Relaxed point defects in Ga2Se5 (C2/m)

Each is one defect in a periodic cell, named by the atoms that it adds and removes. Nearby atoms may have rearranged, and its site needn't be the most stable one. Unless it was free, the lattice is the bulk crystal's, which may come from another functional.

One Ga vacancy (Ga15Se40, charge +1, atomic moments summing to 1.3 μB), loosely relaxed in r2SCAN+rVV10:
55
Lattice="5.3025 -7.5619 -7.407 -5.3025 -7.5619 7.407 -12.4592 0 0.0403" pbc="T T T"
Se -7.226 -7.533 -7.245
Se -2.611 -7.425 -6.511
Ga -1.529 -7.53 -4.422
Se 0.958 -7.538 -4.429
Se -5.247 -5.725 -4.375
Ga -7.867 -9.403 -4.288
Se -5.311 -9.363 -4.25
Ga -7.696 -5.718 -4.32
Ga -5.66 -11.461 -2.924
Se -8.112 -11.387 -2.853
Se -1.9 -9.422 -2.912
Ga 0.595 -9.437 -2.916
Ga 0.614 -5.66 -2.896
Se -1.884 -5.635 -2.903
Se -8.056 -3.765 -2.858
Ga -5.575 -3.803 -2.938
Se -8.312 -7.543 -2.816
Se -5.343 -7.844 -2.414
Se -4.41 -11.29 -0.93
Se -4.393 -3.697 -0.906
Se -10.783 -13.212 -0.768
Se -10.803 -9.47 -0.793
Se -10.783 -5.632 -0.773
Se -10.751 -1.89 -0.755
Se -5.905 -9.601 -0.271
Se -5.761 -1.888 -0.188
Se -12.393 -11.351 0.056
Se -0.097 -7.557 0.058
Se -12.353 -3.742 0.074
Se -6.407 -13.283 0.163
Se -6.607 -5.731 0.271
Se -7.793 -11.249 0.887
Se -1.699 -9.421 0.88
Se -1.702 -5.677 0.867
Se -7.888 -3.849 0.892
Se -1.67 -1.859 0.946
Se -1.656 -13.256 0.96
Se -7.974 -7.563 0.958
Se -10.541 -9.454 2.934
Se -10.582 -5.674 2.896
Ga -6.756 -11.295 3.023
Se -4.287 -11.323 2.99
Ga -13.037 -9.481 2.981
Ga -6.806 -7.58 3.007
Se -4.322 -7.542 2.972
Ga -13.087 -5.708 2.982
Ga -6.807 -3.763 3
Se -4.334 -3.776 2.971
Ga -10.904 -7.567 4.433
Ga -4.652 -9.424 4.519
Se -13.378 -7.587 4.529
Se -7.186 -5.659 4.507
Ga -4.688 -5.664 4.509
Se -7.145 -9.441 4.556
Se -9.758 -7.531 6.509

One Ga vacancy (Ga15Se40, charge +3), loosely relaxed in r2SCAN+rVV10:
55
Lattice="5.3025 -7.5619 -7.407 -5.3025 -7.5619 7.407 -12.4592 0 0.0403" pbc="T T T"
Se -2.568 -7.461 -6.521
Se -5.292 -9.355 -4.499
Se 0.934 -7.54 -4.464
Se -5.31 -5.739 -4.485
Ga -1.552 -7.539 -4.379
Ga -7.817 -9.34 -4.273
Ga -7.837 -5.782 -4.273
Se -4.786 -7.546 -3.015
Ga -5.605 -11.331 -2.921
Se -1.844 -9.451 -2.883
Ga 0.647 -9.418 -2.931
Ga 0.649 -5.66 -2.935
Se -1.843 -5.63 -2.858
Se -8.113 -3.77 -2.881
Ga -5.636 -3.817 -2.886
Se -8.063 -11.327 -2.845
Se -8.435 -7.564 -2.84
Se -4.442 -11.205 -0.862
Se -10.758 -9.469 -0.78
Se -10.762 -5.648 -0.79
Se -4.526 -3.817 -0.811
Se -10.764 -1.886 -0.767
Se -10.748 -13.217 -0.749
Se -6.001 -2.006 -0.12
Se -0.054 -15.064 0.034
Se -6.137 -9.762 -0.017
Se -7.218 -5.726 -0.035
Se -6.218 -13.462 0.068
Se -12.371 -11.338 0.094
Se -12.376 -7.522 0.215
Se -12.34 -3.716 0.183
Se -1.621 -9.408 0.847
Se -1.641 -13.237 0.918
Se -7.765 -11.272 0.86
Se -1.621 -5.684 0.904
Se -1.615 -1.882 0.904
Se -8.013 -3.764 1.015
Se -8.127 -7.551 1.1
Ga -6.741 -11.333 3.028
Se -4.268 -11.314 2.972
Se -10.542 -9.51 2.978
Ga -13.042 -9.446 3.002
Se -4.318 -7.534 2.956
Ga -13.034 -5.659 3.044
Se -10.532 -5.656 2.986
Ga -6.733 -3.774 3.046
Se -4.274 -3.783 2.965
Ga -6.779 -7.537 3.068
Se -7.164 -9.45 4.531
Ga -4.668 -9.427 4.496
Se -13.372 -7.573 4.545
Ga -10.902 -7.589 4.462
Ga -4.642 -5.657 4.514
Se -7.143 -5.638 4.563
Se -9.822 -7.651 6.602

One Ga vacancy (Ga15Se40, charge -1), loosely relaxed in r2SCAN+rVV10:
55
Lattice="5.3025 -7.5619 -7.407 -5.3025 -7.5619 7.407 -12.4592 0 0.0403" pbc="T T T"
Se -7.138 -7.56 -7.268
Se -2.63 -7.568 -6.557
Se 0.847 -7.563 -4.507
Ga -1.615 -7.562 -4.441
Se -5.241 -5.783 -4.29
Ga -7.663 -9.297 -4.226
Se -5.241 -9.317 -4.249
Ga -7.658 -5.824 -4.235
Ga -5.581 -11.31 -3.02
Ga -5.579 -3.813 -3.029
Se -8.069 -11.352 -2.876
Se -1.911 -9.465 -2.903
Ga 0.576 -9.427 -2.945
Se -8.542 -7.558 -2.874
Se -1.913 -5.66 -2.903
Ga 0.574 -5.698 -2.946
Se -8.068 -3.771 -2.882
Se -4.844 -7.57 -1.298
Se -4.557 -11.33 -0.879
Se -4.557 -3.808 -0.887
Se -10.749 -13.214 -0.806
Se -10.782 -9.443 -0.838
Se -10.783 -5.679 -0.839
Se -10.746 -1.905 -0.806
Se -6.188 -9.345 -0.205
Se -6.173 -5.788 -0.234
Se -6.263 -13.204 0.018
Se -6.282 -1.918 0.026
Se -12.431 -11.386 0.09
Se -12.44 -7.562 0.055
Se -12.427 -3.735 0.095
Se -7.889 -7.565 0.823
Se -7.894 -11.353 0.904
Se -1.672 -9.464 0.875
Se -1.671 -5.655 0.875
Se -7.896 -3.771 0.902
Se -1.581 -13.252 0.983
Se -1.578 -1.869 0.988
Se -10.538 -9.431 2.924
Ga -6.797 -7.563 2.919
Se -10.538 -5.687 2.924
Ga -6.824 -11.344 2.972
Se -4.335 -11.34 2.966
Ga -13.031 -9.48 2.986
Se -4.313 -7.561 2.954
Ga -13.031 -5.64 2.987
Ga -6.824 -3.78 2.969
Se -4.336 -3.783 2.964
Ga -4.695 -9.451 4.497
Se -7.186 -9.43 4.477
Se -13.391 -7.56 4.482
Ga -10.901 -7.56 4.477
Se -7.187 -5.694 4.474
Ga -4.696 -5.671 4.496
Se -9.841 -7.56 6.553

One Ga vacancy (Ga15Se40, charge -3), relaxed in r2SCAN+rVV10:
55
Lattice="5.3025 -7.5619 -7.407 -5.3025 -7.5619 7.407 -12.4592 0 0.0403" pbc="T T T"
Se 5.265 -7.562 -7.366
Se -2.659 -7.563 -6.572
Ga -1.647 -7.562 -4.461
Se 0.823 -7.562 -4.53
Se -5.248 -9.409 -4.405
Se -5.248 -5.713 -4.407
Ga -7.622 -9.294 -4.273
Ga -7.622 -5.828 -4.276
Ga -5.578 -11.24 -2.984
Ga 0.553 -9.432 -2.973
Ga 0.553 -5.691 -2.973
Ga -5.577 -3.883 -2.985
Se -8.078 -11.336 -2.882
Se -1.927 -9.467 -2.93
Se -8.511 -7.561 -2.921
Se -1.927 -5.656 -2.931
Se -8.078 -3.787 -2.884
Se -4.525 -11.352 -0.863
Se -10.803 -9.438 -0.869
Se -10.803 -5.685 -0.87
Se -4.525 -3.776 -0.863
Se -10.787 -13.217 -0.812
Se -4.485 -7.561 -0.795
Se -10.787 -1.905 -0.811
Se -6.059 -9.335 -0.064
Se -6.049 -5.78 -0.069
Se -6.279 -13.18 0.031
Se -0.027 -11.369 0.015
Se -0.002 -7.562 -0.014
Se -0.027 -3.755 0.015
Se -6.293 -1.936 0.037
Se -7.84 -7.564 0.825
Se -7.946 -11.396 0.873
Se -1.677 -9.454 0.893
Se -1.676 -5.668 0.894
Se -7.949 -3.727 0.873
Se -1.614 -13.23 0.967
Se -1.612 -1.894 0.968
Ga -6.854 -11.332 2.919
Se -4.357 -11.342 2.939
Ga -6.806 -7.562 2.91
Ga -6.855 -3.79 2.92
Se -4.358 -3.781 2.938
Ga -13.011 -9.496 2.998
Se -10.536 -9.441 2.967
Se -4.319 -7.562 2.972
Se -10.536 -5.683 2.969
Ga -13.01 -5.627 2.999
Ga -4.71 -9.456 4.484
Se -7.194 -9.44 4.46
Se -13.4 -7.561 4.482
Ga -10.902 -7.563 4.491
Se -7.194 -5.683 4.46
Ga -4.711 -5.668 4.483
Se -9.838 -7.562 6.557

One Ga vacancy (Ga15Se40, charge -2, atomic moments summing to 0.6 μB), relaxed in r2SCAN+rVV10:
55
Lattice="5.3025 -7.5619 -7.407 -5.3025 -7.5619 7.407 -12.4592 0 0.0403" pbc="T T T"
Se -7.185 -7.562 -7.307
Se -2.646 -7.563 -6.574
Ga -1.63 -7.562 -4.463
Se 0.837 -7.562 -4.526
Se -5.228 -9.385 -4.355
Se -5.229 -5.737 -4.358
Ga -7.621 -9.293 -4.256
Ga -7.621 -5.83 -4.257
Ga -5.573 -11.277 -3.009
Ga 0.564 -9.426 -2.964
Ga 0.564 -5.698 -2.964
Ga -5.573 -3.846 -3.011
Se -8.068 -11.343 -2.884
Se -1.921 -9.464 -2.923
Se -8.507 -7.561 -2.899
Se -1.921 -5.659 -2.924
Se -8.068 -3.781 -2.884
Se -4.711 -7.56 -1.039
Se -4.53 -11.354 -0.878
Se -10.798 -9.439 -0.857
Se -10.798 -5.684 -0.857
Se -4.53 -3.774 -0.879
Se -10.775 -13.21 -0.804
Se -10.774 -1.912 -0.803
Se -6.115 -9.358 -0.09
Se -6.105 -5.756 -0.095
Se -6.26 -13.198 0.024
Se -0.014 -11.379 0.02
Se 0.007 -7.562 -0.015
Se -6.273 -1.917 0.03
Se -12.472 -3.746 0.061
Se -7.851 -7.563 0.836
Se -7.912 -11.358 0.883
Se -1.683 -9.459 0.884
Se -1.683 -5.664 0.883
Se -7.914 -3.763 0.884
Se -1.598 -13.24 0.98
Se -1.597 -1.883 0.98
Se -10.538 -9.433 2.942
Ga -6.803 -7.562 2.941
Se -10.539 -5.69 2.943
Ga -6.843 -11.34 2.951
Se -4.35 -11.34 2.95
Ga -13.023 -9.49 2.989
Se -4.32 -7.562 2.972
Ga -13.023 -5.633 2.989
Ga -6.844 -3.783 2.951
Se -4.351 -3.784 2.95
Ga -4.704 -9.46 4.496
Se -7.194 -9.439 4.481
Se -13.4 -7.561 4.48
Ga -10.908 -7.562 4.478
Se -7.194 -5.685 4.48
Ga -4.705 -5.664 4.496
Se -9.846 -7.561 6.555

One Se vacancy (Ga16Se39, charge +2), relaxed in r2SCAN+rVV10:
55
Lattice="5.3025 -7.5619 -7.407 -5.3025 -7.5619 7.407 -12.4592 0 0.0403" pbc="T T T"
Se -2.619 -7.567 -6.559
Ga -7.43 -5.708 -4.644
Ga -7.547 -9.457 -4.547
Ga -1.51 -7.539 -4.501
Se 0.996 -7.528 -4.545
Se -5.099 -9.481 -4.411
Se -5.002 -5.667 -4.404
Se -8.024 -7.539 -3.115
Se -8.083 -3.912 -3.105
Se -8.111 -11.271 -3.001
Se -1.849 -9.417 -2.954
Ga 0.617 -9.404 -3.007
Ga 0.611 -5.689 -2.96
Ga -5.603 -11.364 -2.892
Ga -5.524 -7.568 -2.912
Se -1.855 -5.689 -2.922
Ga -5.587 -3.774 -2.923
Se -10.734 -9.338 -0.862
Se -4.538 -11.344 -0.805
Se -4.539 -7.569 -0.794
Se -10.734 -5.76 -0.822
Se -4.54 -3.778 -0.825
Se -11.214 -13.322 -0.517
Se -11.496 -1.62 -0.382
Se -6.232 -13.228 0.019
Se -12.434 -10.955 0.012
Se -6.229 -9.454 0.022
Se 0.004 -7.561 -0.005
Se -6.23 -5.671 0.018
Se -0.017 -4.169 0.02
Se -6.226 -1.897 0.019
Se -0.953 -13.504 0.416
Se -1.235 -1.801 0.55
Se -7.92 -7.553 0.835
Se -7.921 -3.777 0.843
Se -7.918 -11.343 0.866
Se -1.716 -9.364 0.854
Se -1.717 -5.785 0.893
Ga -6.853 -3.757 2.928
Ga -6.866 -11.344 2.961
Ga -13.062 -9.432 2.992
Se -10.595 -9.431 2.958
Ga -6.933 -7.555 2.952
Ga -13.071 -5.718 3.039
Se -10.605 -5.704 2.991
Se -4.345 -3.852 3.034
Se -4.37 -11.209 3.137
Se -4.431 -7.582 3.15
Se -7.451 -9.453 4.446
Se -7.355 -5.639 4.45
Ga -10.944 -7.582 4.537
Se -13.45 -7.594 4.578
Ga -4.906 -5.664 4.582
Ga -5.022 -9.413 4.679
Se -9.839 -7.554 6.597

One Se vacancy (Ga16Se39, charge -2), loosely relaxed in r2SCAN+rVV10:
55
Lattice="5.3025 -7.5619 -7.407 -5.3025 -7.5619 7.407 -12.4592 0 0.0403" pbc="T T T"
Se -2.595 -7.562 -6.516
Ga -7.762 -9.434 -4.501
Se -5.239 -9.441 -4.459
Se 0.974 -7.561 -4.461
Ga -7.76 -5.687 -4.503
Se -5.237 -5.679 -4.46
Ga -1.495 -7.562 -4.44
Se -8.096 -11.32 -2.931
Ga -5.637 -11.328 -2.944
Ga 0.635 -9.463 -2.904
Se -1.876 -9.448 -2.918
Se -8.104 -7.56 -2.93
Ga -5.64 -7.56 -2.939
Se -1.876 -5.675 -2.918
Ga 0.634 -5.66 -2.903
Se -8.096 -3.801 -2.932
Ga -5.637 -3.792 -2.944
Se -4.549 -11.338 -0.859
Se -4.551 -7.56 -0.856
Se -4.548 -3.786 -0.859
Se -10.798 -13.221 -0.786
Se -10.736 -9.416 -0.828
Se -10.739 -5.705 -0.826
Se -10.802 -1.901 -0.782
Se -6.224 -13.224 0.015
Se 0.004 -11.533 -0.005
Se -6.231 -9.448 0.019
Se 0.001 -7.561 -0.005
Se -6.223 -5.67 0.016
Se -12.457 -3.589 0.041
Se -6.232 -1.893 0.018
Se -1.653 -13.221 0.818
Se -1.657 -1.903 0.821
Se -7.905 -11.336 0.895
Se -1.716 -9.417 0.862
Se -7.902 -7.562 0.892
Se -1.717 -5.707 0.864
Se -7.905 -3.784 0.894
Ga -13.088 -9.459 2.939
Ga -13.089 -5.662 2.941
Ga -6.815 -11.331 2.98
Se -4.356 -11.32 2.967
Se -10.577 -9.446 2.956
Ga -6.814 -7.561 2.975
Se -4.35 -7.562 2.966
Se -10.578 -5.674 2.956
Ga -6.815 -3.791 2.979
Se -4.356 -3.803 2.966
Se -7.218 -9.443 4.494
Ga -4.695 -9.435 4.539
Se -13.429 -7.561 4.5
Ga -10.962 -7.561 4.479
Se -7.215 -5.679 4.494
Ga -4.693 -5.688 4.537
Se -9.859 -7.56 6.553

One Se vacancy (Ga16Se39, charge -4), loosely relaxed in r2SCAN+rVV10:
55
Lattice="5.3025 -7.5619 -7.407 -5.3025 -7.5619 7.407 -12.4592 0 0.0403" pbc="T T T"
Ga -2.847 -7.562 -6.015
Se 1.415 -7.565 -4.493
Se -5.222 -9.51 -4.426
Se -5.223 -5.62 -4.426
Ga -7.684 -9.452 -4.346
Ga -7.685 -5.676 -4.346
Ga 0.521 -9.295 -3.137
Ga 0.518 -5.836 -3.137
Se -1.846 -9.386 -2.986
Se -1.85 -5.743 -2.99
Ga -5.437 -7.565 -2.928
Se -8.101 -11.355 -2.84
Ga -5.579 -11.367 -2.822
Se -7.92 -7.564 -2.81
Se -8.101 -3.775 -2.839
Ga -5.579 -3.762 -2.823
Se -10.828 -9.438 -0.946
Se -10.827 -5.695 -0.947
Se -10.749 -13.257 -0.842
Se -4.396 -11.192 -0.848
Se -4.401 -7.564 -0.836
Se -4.396 -3.935 -0.849
Se -10.75 -1.876 -0.843
Se -12.297 -7.565 -0.062
Se -6.036 -9.538 -0.043
Se -6.031 -5.594 -0.044
Se -12.362 -0.003 0.039
Se -12.478 -11.32 0.108
Se -12.482 -3.809 0.102
Se -6.649 -13.4 0.233
Se -6.654 -1.734 0.236
Se -1.619 -13.23 0.939
Se -7.907 -11.305 0.93
Se -1.63 -9.497 0.898
Se -7.926 -7.564 0.919
Se -1.631 -5.635 0.897
Se -7.906 -3.825 0.932
Se -1.619 -1.903 0.94
Se -4.346 -11.337 2.924
Se -4.346 -3.793 2.921
Ga -6.853 -11.43 3.033
Ga -13.037 -9.449 3.031
Se -10.573 -9.429 3.048
Ga -6.874 -7.564 2.951
Se -4.353 -7.564 2.977
Ga -13.036 -5.679 3.029
Se -10.572 -5.701 3.049
Ga -6.853 -3.698 3.034
Ga -4.727 -9.495 4.462
Se -7.189 -9.443 4.516
Se -13.46 -7.564 4.533
Se -7.187 -5.687 4.517
Ga -4.725 -5.632 4.462
Ga -10.949 -7.565 4.66
Se -9.952 -7.565 6.708

One Se vacancy (Ga16Se39, charge +1, atomic moments summing to 0.7 μB), loosely relaxed in r2SCAN+rVV10:
55
Lattice="5.3025 -7.5619 -7.407 -5.3025 -7.5619 7.407 -12.4592 0 0.0403" pbc="T T T"
Se -2.604 -7.55 -6.538
Ga -7.502 -5.734 -4.604
Ga -7.709 -9.444 -4.453
Se -5.219 -9.449 -4.451
Se 1 -7.556 -4.501
Ga -1.5 -7.54 -4.473
Se -5.06 -5.666 -4.421
Se -8.101 -3.877 -3.11
Se -8.049 -7.506 -2.99
Ga 0.631 -5.643 -2.974
Se -8.107 -11.302 -2.886
Ga -5.62 -11.33 -2.91
Se -1.867 -9.418 -2.929
Ga 0.608 -9.406 -2.941
Ga -5.556 -7.568 -2.915
Se -1.848 -5.664 -2.928
Ga -5.605 -3.77 -2.937
Se -4.534 -11.33 -0.83
Se -10.731 -9.382 -0.813
Se -4.53 -7.547 -0.812
Se -10.743 -5.678 -0.839
Se -4.549 -3.765 -0.843
Se -10.791 -1.983 -0.823
Se -11.408 -13.808 -0.438
Se -6.23 -13.249 0.013
Se -12.438 -10.853 0.039
Se -6.229 -9.475 0.017
Se 0.002 -7.238 -0.005
Se -6.221 -5.696 0.017
Se -0.021 -3.57 0.002
Se -6.226 -1.921 0.02
Se -1.081 -13.741 0.492
Se -1.702 -9.409 0.841
Se -7.918 -7.544 0.846
Se -7.925 -11.326 0.86
Se -1.722 -5.689 0.873
Se -7.897 -3.769 0.884
Se -1.663 -1.952 0.852
Ga -6.838 -11.342 2.939
Se -4.35 -11.315 2.91
Ga -6.893 -7.579 2.949
Ga -13.054 -9.398 2.979
Se -10.58 -9.408 2.969
Se -4.401 -7.517 3.031
Se -10.61 -5.656 2.96
Ga -13.088 -5.633 3.002
Ga -6.845 -3.783 2.979
Se -4.35 -3.895 3.162
Se -7.233 -9.46 4.483
Ga -4.747 -9.461 4.481
Se -13.452 -7.546 4.533
Ga -10.951 -7.527 4.51
Se -7.396 -5.68 4.457
Ga -4.954 -5.754 4.657
Se -9.851 -7.546 6.576

One Se vacancy (Ga16Se39, charge -1, atomic moments summing to 0.7 μB), relaxed in r2SCAN+rVV10:
55
Lattice="5.3025 -7.5619 -7.407 -5.3025 -7.5619 7.407 -12.4592 0 0.0403" pbc="T T T"
Se -2.595 -7.562 -6.517
Ga -7.741 -9.435 -4.478
Se -5.236 -9.442 -4.45
Se 0.978 -7.561 -4.457
Ga -7.741 -5.686 -4.478
Se -5.236 -5.679 -4.45
Ga -1.498 -7.562 -4.442
Se -8.107 -11.327 -2.936
Ga -5.634 -11.337 -2.935
Se -1.877 -9.45 -2.918
Ga 0.623 -9.455 -2.905
Se -8.102 -7.561 -2.924
Ga -5.627 -7.561 -2.925
Se -1.878 -5.673 -2.919
Ga 0.623 -5.667 -2.905
Se -8.106 -3.795 -2.936
Ga -5.634 -3.784 -2.936
Se -4.548 -11.341 -0.852
Se -4.548 -3.783 -0.853
Se -10.828 -13.252 -0.778
Se -10.734 -9.43 -0.822
Se -4.544 -7.56 -0.842
Se -10.736 -5.691 -0.821
Se -10.83 -1.871 -0.776
Se -6.224 -13.228 0.015
Se 0.003 -11.504 -0.004
Se -6.231 -9.444 0.019
Se 0 -7.561 -0.006
Se -6.224 -5.673 0.015
Se -12.457 -3.618 0.04
Se -6.232 -1.89 0.018
Se -1.625 -13.251 0.813
Se -1.626 -1.87 0.814
Se -7.906 -11.34 0.889
Se -1.718 -9.431 0.858
Se -7.91 -7.562 0.878
Se -1.719 -5.693 0.859
Se -7.906 -3.781 0.888
Ga -13.077 -9.454 2.942
Ga -13.078 -5.669 2.942
Ga -6.819 -11.338 2.971
Se -4.346 -11.327 2.972
Se -10.577 -9.448 2.955
Ga -6.826 -7.561 2.96
Se -4.352 -7.562 2.961
Se -10.578 -5.672 2.955
Ga -6.818 -3.784 2.97
Se -4.346 -3.795 2.971
Se -7.219 -9.443 4.485
Ga -4.714 -9.437 4.514
Se -13.434 -7.562 4.496
Ga -10.958 -7.561 4.479
Se -7.217 -5.678 4.485
Ga -4.712 -5.685 4.513
Se -9.859 -7.56 6.554

One Se vacancy (Ga16Se39, charge -3, atomic moments summing to 0.6 μB), loosely relaxed in r2SCAN+rVV10:
55
Lattice="5.3025 -7.5619 -7.407 -5.3025 -7.5619 7.407 -12.4592 0 0.0403" pbc="T T T"
Se -7.074 -7.565 -7.358
Ga -2.295 -7.559 -5.684
Se -5.229 -9.482 -4.461
Se 1.394 -7.567 -4.522
Se -5.23 -5.647 -4.462
Ga -7.7 -9.445 -4.38
Ga -7.7 -5.681 -4.38
Se -1.865 -9.336 -3.09
Ga 0.531 -9.299 -3.146
Se -1.867 -5.805 -3.106
Ga 0.531 -5.834 -3.149
Ga -5.555 -11.36 -2.864
Se -8.071 -11.337 -2.858
Ga -5.492 -7.564 -2.938
Se -8.071 -3.791 -2.857
Ga -5.555 -3.769 -2.864
Se -7.963 -7.563 -2.835
Se -10.849 -9.43 -0.95
Se -10.854 -5.7 -0.952
Se -4.397 -11.183 -0.88
Se -4.397 -3.942 -0.881
Se -10.756 -13.248 -0.827
Se -4.461 -7.562 -0.83
Se -10.757 -1.884 -0.829
Se -0.036 -11.312 0.05
Se -6.063 -9.506 -0.045
Se -12.332 -7.566 -0.048
Se -6.06 -5.624 -0.043
Se -12.495 -3.815 0.094
Se -6.64 -13.342 0.29
Se -6.645 -1.787 0.3
Se -1.642 -13.224 0.914
Se -1.65 -9.491 0.902
Se -7.904 -7.562 0.916
Se -1.649 -5.64 0.903
Se -1.644 -1.905 0.915
Se -7.956 -11.269 0.963
Se -7.956 -3.858 0.971
Se -4.361 -11.331 2.923
Se -4.359 -3.801 2.926
Ga -6.861 -11.386 3.039
Ga -13.035 -9.45 3.026
Se -10.566 -9.414 3.035
Ga -6.862 -7.564 2.968
Se -4.351 -7.565 2.984
Ga -13.034 -5.678 3.026
Se -10.566 -5.715 3.035
Ga -6.859 -3.749 3.049
Ga -4.719 -9.49 4.473
Se -7.193 -9.439 4.539
Se -13.466 -7.564 4.533
Se -7.19 -5.696 4.546
Ga -4.716 -5.641 4.475
Ga -10.964 -7.565 4.659
Se -10.009 -7.564 6.741

One interstitial Ga atom (Ga17Se40, charge +1), loosely relaxed in r2SCAN+rVV10:
57
Lattice="5.3025 -7.5619 -7.407 -5.3025 -7.5619 7.407 -12.4592 0 0.0403" pbc="T T T"
Se -2.836 -7.524 -6.363
Ga -7.744 -5.681 -4.468
Ga -7.737 -9.455 -4.434
Se -5.248 -9.455 -4.431
Ga -1.561 -7.539 -4.36
Se 0.921 -7.548 -4.449
Se -5.255 -5.691 -4.437
Se -8.137 -11.347 -2.925
Ga -5.654 -11.332 -2.925
Se -1.886 -9.454 -2.859
Ga 0.606 -9.454 -2.911
Se -8.135 -7.561 -2.927
Ga -5.652 -7.576 -2.926
Ga 0.624 -5.643 -2.913
Se -8.127 -3.795 -2.937
Ga -5.647 -3.78 -2.938
Se -1.874 -5.672 -2.848
Se -4.422 -3.988 -0.952
Se -10.668 -1.895 -0.853
Se -10.677 -13.201 -0.831
Se -4.576 -11.335 -0.817
Se -10.713 -9.456 -0.829
Se -4.575 -7.574 -0.818
Se -10.676 -5.71 -0.832
Se -6.001 -13.137 -0.095
Se -6.002 -5.774 -0.096
Se -12.388 -11.331 0.02
Se -12.39 -7.573 0.022
Se -12.289 -3.807 0.014
Se -6.501 -9.456 0.174
Se -7.092 -1.891 0.155
Ga -4.297 -1.895 0.738
Se -1.603 -13.257 0.798
Se -1.624 -9.455 0.812
Se -1.604 -5.656 0.799
Se -1.527 -1.894 0.779
Se -7.938 -11.333 0.943
Se -7.937 -7.575 0.939
Se -8.136 -3.821 1.044
Se -4.348 -11.335 2.945
Se -4.348 -7.575 2.946
Ga -13.048 -5.665 2.941
Ga -6.83 -11.353 3.025
Ga -13.052 -9.455 2.957
Se -10.557 -9.453 2.973
Ga -6.829 -7.557 3.022
Se -10.558 -5.655 2.972
Se -4.382 -3.801 2.96
Ga -6.863 -3.811 3.051
Se -7.168 -9.454 4.543
Ga -4.672 -9.456 4.476
Se -13.43 -7.553 4.47
Ga -10.95 -7.565 4.47
Ga -4.679 -5.707 4.494
Se -7.177 -5.679 4.559
Se -9.728 -7.361 6.459
Se -17.595 -7.535 7.421

One interstitial Ga atom (Ga17Se40, charge +3), loosely relaxed in r2SCAN+rVV10:
57
Lattice="5.3025 -7.5619 -7.407 -5.3025 -7.5619 7.407 -12.4592 0 0.0403" pbc="T T T"
Se -2.7 -7.562 -6.434
Se 0.955 -7.522 -4.529
Ga -7.755 -9.462 -4.367
Se -5.281 -9.465 -4.371
Ga -1.541 -7.521 -4.379
Ga -7.61 -5.674 -4.434
Se -5.119 -5.733 -4.422
Ga 0.658 -9.365 -3
Ga 0.638 -5.658 -2.982
Ga -5.436 -3.782 -3.023
Se -8.179 -11.342 -2.855
Se -1.801 -9.458 -2.876
Se -8.12 -7.521 -2.923
Se -7.929 -3.782 -2.922
Ga -5.667 -11.343 -2.848
Ga -5.628 -7.577 -2.839
Se -1.83 -5.654 -2.827
Se -10.615 -13.293 -0.899
Se -10.614 -9.396 -0.898
Se -10.624 -5.622 -0.885
Se -10.626 -1.943 -0.882
Se -4.632 -11.344 -0.734
Se -4.639 -7.582 -0.723
Se -4.733 -3.782 -0.733
Se -12.156 -14.936 -0.101
Se -12.154 -7.751 -0.102
Se -12.077 -3.782 -0.113
Se -6.29 -13.188 0.078
Se -12.451 -11.343 0.101
Se -6.29 -9.502 0.082
Se -6.433 -5.805 0.168
Se -6.428 -1.761 0.179
Se -1.5 -13.183 0.796
Se -1.498 -9.504 0.797
Ga -2.906 -3.782 0.81
Se -1.704 -5.81 0.909
Se -8.055 -3.781 0.948
Se -1.701 -1.757 0.909
Se -7.982 -11.344 0.968
Se -8.002 -7.564 0.974
Se -4.323 -11.344 2.911
Se -4.347 -7.606 2.879
Se -4.381 -3.783 2.911
Ga -6.826 -11.346 3.013
Ga -12.912 -9.45 2.975
Se -10.421 -9.392 2.987
Ga -6.843 -7.606 3.029
Ga -13.058 -5.659 3.038
Se -10.584 -5.658 3.036
Ga -6.938 -3.783 2.984
Ga -4.665 -9.469 4.426
Ga -4.646 -5.762 4.407
Se -13.423 -7.6 4.481
Se -7.106 -5.669 4.532
Se -7.133 -9.474 4.579
Ga -10.931 -7.547 4.567
Se -9.941 -7.543 6.683

One interstitial Ga atom (Ga17Se40, charge -1), relaxed in r2SCAN+rVV10:
57
Lattice="5.3025 -7.5619 -7.407 -5.3025 -7.5619 7.407 -12.4592 0 0.0403" pbc="T T T"
Se 5.244 -7.553 -7.347
Se -2.563 -6.979 -6.586
Se -5.315 -9.455 -4.565
Se 0.983 -7.523 -4.5
Ga -1.514 -7.449 -4.537
Se -5.296 -5.634 -4.461
Ga -7.789 -9.454 -4.432
Ga -7.766 -5.664 -4.386
Se -1.921 -9.455 -3.167
Ga -5.57 -11.33 -2.991
Ga 0.55 -9.454 -3.04
Ga -5.569 -7.581 -2.991
Se -8.068 -11.335 -2.869
Se -8.067 -7.574 -2.867
Ga 0.657 -5.666 -2.904
Se -1.834 -5.635 -2.921
Ga -5.633 -3.764 -2.904
Se -8.114 -3.781 -2.849
Se -4.283 -11.254 -1.044
Se -4.282 -7.648 -1.045
Se -4.378 -3.888 -0.954
Se -10.87 -9.455 -0.885
Se -10.806 -13.214 -0.728
Se -10.808 -5.69 -0.732
Se -10.827 -1.894 -0.701
Se -5.96 -13.114 -0.066
Se -5.94 -9.455 -0.052
Se -5.941 -5.786 -0.065
Se -0.057 -11.339 0.002
Se -0.067 -7.565 0.011
Se -0.048 -3.793 0.055
Se -7.561 -1.898 0.336
Ga -4.969 -1.894 0.658
Se -7.669 -11.221 0.825
Se -7.666 -7.676 0.827
Se -7.861 -4.362 0.824
Se -1.729 -13.223 0.92
Se -1.735 -9.451 0.913
Se -1.73 -5.687 0.919
Se -1.787 -1.891 0.885
Se -10.588 -9.454 2.949
Se -10.598 -5.714 2.947
Ga -6.814 -3.902 2.877
Se -4.318 -3.824 2.908
Ga -6.724 -11.319 2.969
Se -4.241 -11.302 3.028
Ga -13.07 -9.454 3.013
Ga -6.722 -7.584 2.97
Se -4.239 -7.602 3.03
Ga -13.068 -5.683 3.02
Se -7.178 -9.451 4.493
Ga -10.936 -7.584 4.508
Se -7.135 -5.71 4.495
Ga -4.642 -5.679 4.507
Ga -4.689 -9.452 4.558
Se -13.417 -7.565 4.56
Se -9.687 -7.457 6.46
